Relaxed surfaces of Sr3V2O8 (R-3m)

Miller indices refer to the conventional cell with roughly a = 5.6 Å, c = 20.1 Å. A slab's termination, or an adsorbate's site, needn't be the most stable one. Unless it was free, the lattice is the bulk crystal's, which may come from another functional.

A (10-11) slab (48 O, 18 Sr and 12 V atoms), relaxed in r2SCAN+rVV10 with the first 28 atoms held:
78
Lattice="7.4304 0 0 -3.2529 10.3301 0 0 0 29.4749" pbc="T T F"
Sr 2.089 2.16 12.392
Sr 4.178 7.325 12.392
Sr 5.859 3.64 13.34
Sr 0.518 8.805 13.34
O 4.279 1.275 13.479
O -1.063 6.44 13.479
O -0.101 1.543 13.651
O 0.943 4.126 13.651
O 1.987 6.708 13.651
O 3.032 9.291 13.651
O 3.69 4.517 13.901
O -1.652 9.683 13.901
V 2.164 5.135 14.297
V -3.178 10.3 14.297
V 4.102 1.346 15.178
V -1.239 6.511 15.178
O 2.576 1.963 15.573
O 4.665 7.128 15.573
O 5.323 2.354 15.824
O -1.063 4.938 15.824
O -0.019 7.519 15.824
O 1.026 10.103 15.824
O 7.329 0.041 15.996
O 1.987 5.206 15.996
Sr 0.407 2.84 16.135
Sr 2.496 8.005 16.135
Sr 4.178 4.32 17.083
Sr -1.164 9.485 17.083
Sr 7.379 0.011 8.281
O -1.117 9.448 8.744
O 4.115 4.346 8.824
Sr -1.6 6.569 8.813
Sr 3.728 1.634 8.875
O 1.374 2.134 8.861
O 3.677 7.832 8.893
O 6.141 1.986 8.961
O -0.132 4.579 8.953
O 0.859 7.159 9.029
O 1.858 9.828 8.975
V 0.008 3 9.474
V 2.09 8.194 9.495
V -1.219 9.514 10.443
V 4.076 4.401 10.496
O -2.77 10.148 10.777
O 3.217 0.233 11.1
O 4.25 2.782 11.106
O 2.649 5.04 11.125
O 5.361 5.413 11.053
O -1.074 7.96 11.124
O -0.017 3.015 11.201
O 2.066 8.245 11.222
Sr 0.46 5.834 11.375
Sr 5.75 0.682 11.475
Sr 5.857 0.634 18
Sr 0.465 5.812 18.1
O 6.289 3.4 18.253
O -1.724 6.605 18.35
O 0.942 8.631 18.274
O 0.96 1.083 18.375
O 1.999 3.685 18.351
O 2.994 6.233 18.422
O 4.105 8.863 18.369
O 3.695 1.497 18.698
V 2.144 2.131 19.032
V 4.279 7.245 18.979
V 6.265 3.451 19.98
V 0.917 8.646 20
O 0.066 4.487 20.446
O 6.497 1.817 20.5
O 1.057 7.067 20.522
O 2.214 9.659 20.514
O 4.678 3.813 20.582
O -0.45 9.511 20.614
Sr -2.803 10.012 20.6
O 2.041 2.198 20.73
Sr 2.525 5.077 20.662
O 4.24 7.3 20.651
Sr 4.229 1.304 21.194

A (10-11) slab (24 O, 9 Sr and 6 V atoms), relaxed in r2SCAN+rVV10 with the first 25 atoms held:
39
Lattice="5.5714 0 0 -2.7857 6.8885 0 0 0 31.9916" pbc="T T F"
Sr 2.786 2.941 12.252
O 0 2.362 12.392
O -1.392 5.09 12.563
O 1.392 5.09 12.563
O 2.786 0.601 12.814
V 0 5.843 13.209
V 0 2.172 14.091
O 0 0.526 14.486
O 1.392 2.925 14.736
O 4.179 2.925 14.736
O 0 5.653 14.908
Sr 2.786 5.074 15.048
Sr 2.786 1.127 15.996
Sr 0 4.067 16.944
O 2.786 3.489 17.083
O -1.393 6.216 17.255
O 1.393 6.216 17.255
O 0 1.727 17.506
V 0 0.081 17.901
V 2.786 3.299 18.782
O 2.786 1.652 19.178
O -1.393 4.052 19.428
O 1.393 4.052 19.428
O 2.786 6.779 19.6
Sr 0 6.201 19.739
O 2.786 1.397 7.86
V 2.786 1.183 9.448
O 0 6.382 9.936
O 1.456 2.04 10.223
O 4.115 2.04 10.223
Sr 0 3.94 10.272
Sr 0 0.235 11.325
Sr 0 2.018 20.667
Sr 2.786 5.201 21.72
O 1.456 0.213 21.769
O 4.115 0.213 21.769
O 2.786 2.76 22.055
V 2.786 1.07 22.544
O 2.786 0.856 24.132

A (01-15) slab (32 O, 12 Sr and 8 V atoms), relaxed in r2SCAN+rVV10 with the first 20 atoms held:
52
Lattice="5.5714 0 0 2.7857 10.4658 0 0 0 27.0786" pbc="T T F"
O 2.786 3.122 11.507
V 5.571 7.638 11.902
Sr 5.571 3.503 11.964
Sr 2.786 5.649 12.027
Sr 2.786 9.809 11.995
V 2.786 1.515 12.089
O 5.571 6.031 12.484
O 1.393 1.269 13.05
O 4.178 1.269 13.05
O 5.571 8.722 13.203
O 2.786 7.189 13.876
O 1.393 4.176 14.028
O 4.178 4.176 14.028
O 2.786 9.881 14.595
V 2.786 3.931 14.99
Sr 5.571 1.942 15.115
Sr 5.571 6.102 15.083
Sr 5.571 10.262 15.052
V 2.786 8.273 15.177
O 2.786 2.323 15.572
O 5.571 4.258 7.699
O 1.433 1.163 7.994
O 4.139 1.163 7.994
O 5.571 7.035 8.34
V 5.571 0.863 8.827
Sr 5.571 9.611 8.794
Sr 2.786 3.026 8.942
V 5.571 5.374 8.901
Sr 2.786 7.161 9.059
O 2.786 9.603 9.146
O 1.424 5.091 9.858
O 4.147 5.091 9.858
O 5.571 1.753 10.292
O 2.786 0.384 10.827
O 4.155 7.881 10.978
O 6.988 7.881 10.978
O 4.202 8.03 16.101
O 6.941 8.03 16.101
O 2.786 5.061 16.252
O 5.571 3.692 16.787
O 1.424 0.355 17.221
O 4.147 0.355 17.221
O 5.571 6.308 17.933
Sr 5.571 8.75 18.019
Sr 2.786 2.419 18.137
V 5.571 0.071 18.177
V 5.571 4.582 18.252
Sr 2.786 6.3 18.284
O 2.786 8.877 18.739
O 1.433 4.282 19.085
O 4.139 4.282 19.085
O 5.571 1.187 19.38

A (11-20) slab (32 O, 12 Sr and 8 V atoms), relaxed in r2SCAN+rVV10 with the first 22 atoms held:
52
Lattice="7.4304 0 0 3.2529 8.6989 0 0 0 26.5417" pbc="T T F"
Sr 0 0 11.878
Sr 3.66 1.758 11.878
O 1.145 2.335 11.878
O 5.829 2.799 11.878
V 7.355 3.532 11.878
V 3.328 5.167 11.878
O 4.854 5.9 11.878
O 9.538 6.364 11.878
Sr 7.023 6.941 11.878
O 2.19 0.159 13.271
O 3.152 4.19 13.27
O 7.532 4.509 13.27
O 8.493 8.54 13.271
V 5.417 0.817 14.664
O 6.943 1.55 14.664
O 4.196 2.015 14.664
Sr 1.682 2.592 14.664
Sr 5.342 4.349 14.664
Sr 9.002 6.107 14.664
O 6.487 6.684 14.664
O 3.74 7.149 14.664
V 5.267 7.882 14.664
O 1.904 0.088 7.773
O 8.779 8.611 7.773
V 5.438 1.026 8.988
O 4.094 2.106 9.01
O 6.77 2.114 9.012
O 3.914 6.584 9.012
O 6.59 6.593 9.01
V 5.246 7.673 8.988
Sr 1.7 2.156 9.13
Sr 8.983 6.543 9.13
Sr 5.342 4.349 9.407
O 5.358 0.016 10.431
O 5.325 8.683 10.431
O 3.14 4.138 10.523
O 7.543 4.561 10.523
O 2.201 0.211 16.019
O 8.482 8.487 16.019
O 7.414 4.334 16.111
O 3.27 4.365 16.111
Sr 0 0 17.135
Sr 3.642 2.193 17.412
Sr 7.042 6.505 17.412
O 1.248 2.243 17.531
O 6.002 2.235 17.529
O 4.681 6.464 17.529
O 9.435 6.456 17.531
V 7.335 3.324 17.554
V 3.349 5.375 17.554
O 3.437 4.262 18.768
O 7.246 4.437 18.768

A (0001) slab (16 O, 6 Sr and 4 V atoms), relaxed in r2SCAN+rVV10 with the first 10 atoms held:
26
Lattice="5.5714 0 0 -2.7857 4.825 0 0 0 27.3739" pbc="T T F"
V 0 0 11.799
O 0 1.608 12.381
O -1.393 4.021 12.381
O 1.393 4.021 12.381
Sr 2.786 1.608 12.976
Sr 0 3.217 14.398
O 1.392 0.804 14.993
O 4.179 0.804 14.993
O 2.786 3.217 14.993
V 0 0 15.575
Sr 0 0 7.84
O 2.786 0.016 8.246
O 1.407 2.404 8.246
O 4.165 2.404 8.246
V 2.786 1.608 8.851
O 0 0 10.098
Sr 0 3.217 10.265
O 2.786 1.608 10.562
O 0 3.217 16.812
Sr 2.786 1.608 17.109
O 0 0 17.276
V 0 3.217 18.522
O -1.379 2.421 19.128
O 1.379 2.421 19.128
O 0 4.809 19.128
Sr 0 0 19.534

A (11-23) slab (32 O, 12 Sr and 8 V atoms), relaxed in r2SCAN+rVV10 with the first 26 atoms held:
52
Lattice="7.4304 0 0 2.0888 9.4212 0 0 0 27.2566" pbc="T T F"
Sr 1.571 4.594 11.329
O 3.152 9.185 11.558
O 6.487 4.327 11.841
V 3.328 7.499 11.781
O 7.532 9.038 11.84
Sr 3.253 0.926 12.342
O 3.74 4.113 12.253
O 4.854 7.161 12.431
O 1.063 2.236 12.844
O 2.108 6.946 12.843
V 5.267 3.775 12.903
O 5.443 2.089 13.127
Sr 7.023 6.68 13.355
Sr 6.913 0.115 13.901
O 1.063 4.706 14.13
V 1.239 3.02 14.353
O 5.443 4.559 14.412
O 6.487 9.269 14.413
O 3.74 9.055 14.825
Sr 3.253 5.868 14.914
O 2.765 2.682 15.003
O 7.449 2.467 15.415
O 8.493 7.178 15.416
V 5.267 8.717 15.476
O 5.443 7.031 15.699
Sr 4.935 2.201 15.927
O 2.968 1.494 7.928
O 3.562 4.132 9.007
Sr 3.654 9.16 8.963
V 3.18 2.493 9.252
O 8.574 8.995 9.338
O 5.778 8.228 9.687
Sr 5.261 5.622 10.049
O 1.62 2.336 10.091
O 4.38 1.835 10.306
O 3.188 6.77 10.261
V 7.386 8.229 10.298
O 7.607 6.55 10.601
Sr 6.755 1.628 10.895
Sr 7.181 5.167 16.362
O 6.329 0.245 16.655
O 3.317 0.025 16.996
O 2.126 4.959 16.95
V 8.639 7.987 16.958
Sr 1.245 1.173 17.208
O 4.886 4.458 17.166
O 2.816 7.987 17.57
O 7.451 7.221 17.919
V 3.326 4.301 18.005
O 2.943 2.662 18.25
Sr 4.941 7.056 18.293
O 3.538 5.301 19.329

A (01-18) slab (40 O, 15 Sr and 10 V atoms), relaxed in r2SCAN+rVV10 with the first 25 atoms held:
65
Lattice="5.5714 0 0 0 14.5056 0 0 0 27.1935" pbc="T T F"
O 2.786 7.129 11.696
V 2.786 5.434 11.922
Sr 0 7.404 12.223
O 1.392 11.901 12.156
O 4.179 11.901 12.156
O 2.786 2.013 12.317
O 0 0.372 12.649
Sr 2.786 9.487 12.742
O 1.393 4.99 12.81
O 4.178 4.99 12.81
V 0 11.457 13.043
O 0 9.762 13.269
Sr 2.786 13.558 13.597
O 0 2.849 13.924
V 0 1.154 14.15
O 1.393 7.622 14.384
O 4.178 7.622 14.384
Sr 2.786 3.124 14.451
O 0 12.239 14.545
O 2.786 10.598 14.877
O 1.392 0.71 15.038
O 4.179 0.71 15.038
Sr 0 5.207 14.97
V 2.786 7.177 15.271
O 2.786 5.483 15.497
O 1.455 5.961 7.806
O 4.116 5.961 7.806
O 0 9.112 8.18
Sr 2.786 3.871 8.252
V 0 5.578 8.588
O 0 3.879 8.751
Sr 2.786 7.575 9.162
O 0 11.671 9.414
V 0 9.919 9.605
O 1.398 1.666 9.92
O 4.173 1.666 9.92
O 0 6.276 10.163
Sr 2.786 11.602 10.156
O 2.786 4.605 10.448
O 1.429 9.445 10.475
O 4.142 9.445 10.475
Sr 0 14.014 10.461
V 2.786 1.25 10.788
O 2.786 14.005 10.882
Sr 0 3.409 11.242
Sr 0 9.202 15.952
O 2.786 13.112 16.312
V 2.786 11.361 16.406
O 1.429 3.166 16.718
O 4.142 3.166 16.718
O 2.786 8.006 16.745
Sr 0 13.103 16.733
Sr 2.786 1.009 17.037
O 0 6.335 17.031
O 1.398 10.946 17.274
O 4.173 10.946 17.274
V 0 2.692 17.589
O 0 0.94 17.78
Sr 2.786 5.037 18.031
O 0 8.732 18.442
V 0 7.033 18.605
Sr 2.786 8.74 18.942
O 0 3.499 19.013
O 1.455 6.65 19.388
O 4.116 6.65 19.388
